Relaxed structures from a DFT study of the aqueous cleavage of the Zn-O bond of Zn(OH)(H2O)2-OGa(OH)2(H2O) (a cluster model of an oxide of In, Ga, Zn or Sn, such as IGZO or ITO) by HCl; 3 further explicit waters, its parts already together

They can include metastable forms and fragments. Learned potentials proposed many of the starting structures.

The reactants' complex (1 Cl, 1 Ga, 16 H, 10 O and 1 Zn atoms, singlet), relaxed in B3LYP-D4 in a continuum of water:
29
pbc="F F F"
O -2.241 1.704 1.922
Ga -1.937 -0.133 1.827
O -0.178 -0.61 2.254
O -3.127 -1.245 2.675
O -1.918 -0.287 -0.065
Zn -0.364 0.649 -0.986
O 0.229 1.485 -2.773
O 0.212 -1.228 -1.752
O 1.133 0.839 0.412
Cl 2.579 -0.313 -3.604
O 0.738 -2.538 0.543
O 3.397 -0.247 -0.559
O -1.312 2.462 -0.442
H -1.876 2.109 2.722
H 0.007 -0.669 3.203
H 0.441 2.432 -2.734
H -4.025 -0.88 2.664
H 1.034 1.03 -3.14
H 1.009 -1.156 -2.325
H 0.46 -1.789 -0.966
H 1.98 0.415 0.105
H 0.83 0.335 1.214
H 0.205 -3.338 0.658
H 0.399 -1.9 1.223
H -1.664 2.331 0.49
H 3.469 -1.173 -0.279
H 3.214 -0.295 -1.528
H -0.706 3.218 -0.4
H -1.984 -1.207 -0.361

The products' complex (1 Cl, 1 Ga, 16 H, 10 O and 1 Zn atoms, singlet), relaxed in B3LYP-D4 in a continuum of water:
29
pbc="F F F"
O 2.495 2.983 0.346
Ga 1.334 1.548 0.372
O 0.283 1.411 -1.178
O 2.329 -0.032 0.499
O 0.143 1.507 1.812
Zn -1.183 -1.751 0.196
O -2.95 -0.809 -0.664
O -0.194 -1.172 -1.507
O -1.541 -0.465 1.78
Cl -2 -3.871 0.335
O 2.485 -1.656 -1.66
O -2.353 1.799 -0.866
O 0.737 -2.073 1.127
H 2.017 3.826 0.34
H 0.688 1.839 -1.947
H -2.781 0.169 -0.771
H 3.106 0.057 1.071
H -3.147 -1.141 -1.554
H 0.729 -1.523 -1.589
H -0.058 -0.18 -1.47
H -0.901 0.325 1.801
H -2.432 -0.083 1.753
H 2.568 -1.054 -0.876
H 2.806 -2.517 -1.351
H 1.359 -1.304 0.972
H -2.492 2.233 -0.011
H -1.365 1.74 -0.969
H 0.65 -2.152 2.089
H -0.33 2.346 1.921

An intermediate (1 Cl, 1 Ga, 16 H, 10 O and 1 Zn atoms, singlet), relaxed in B3LYP-D4 in a continuum of water:
29
pbc="F F F"
O 0.545 -2.065 -0.471
Ga 0.727 -1.388 1.269
O 1.731 -2.437 2.404
O -0.959 -1.123 2.013
O 1.503 0.298 0.915
Zn 1.119 1.281 -0.772
O 1.534 -0.204 -2.095
O 0.849 2.105 2.871
O -0.921 1.399 -0.803
Cl 2.11 3.253 -1.111
O -1.635 -1.057 -1.679
O -0.383 -0.268 -4.002
O -1.591 1.431 1.798
H 0.723 -3.016 -0.53
H -1.293 0.534 -1.122
H 1.129 2.999 2.623
H -1.02 -1.486 2.909
H 0.923 -0.169 -2.879
H 1.269 -1.031 -1.601
H -0.089 2.037 2.576
H 2.62 -2.595 2.052
H -2.471 -1.485 -1.442
H -2.486 1.632 2.108
H -1.443 0.449 1.95
H -0.699 0.607 -4.273
H -1.009 -0.562 -3.301
H -1.251 1.492 0.132
H 1.383 0.924 1.671
H -0.912 -1.558 -1.212

A reactant or product on its own (1 Cl, 5 H, 3 O and 1 Zn atoms, singlet), relaxed in B3LYP-D4 in a continuum of water:
10
pbc="F F F"
O -1.881 -0.957 -0.437
Zn -0.13 -0.598 0.199
O -0.217 1.129 1.392
O 0.788 0.344 -1.436
Cl 1.346 -1.944 1.228
H -2.262 -1.722 0.017
H -0.729 1.859 1.006
H 0.642 1.514 1.635
H 1.739 0.516 -1.331
H 0.704 -0.142 -2.273
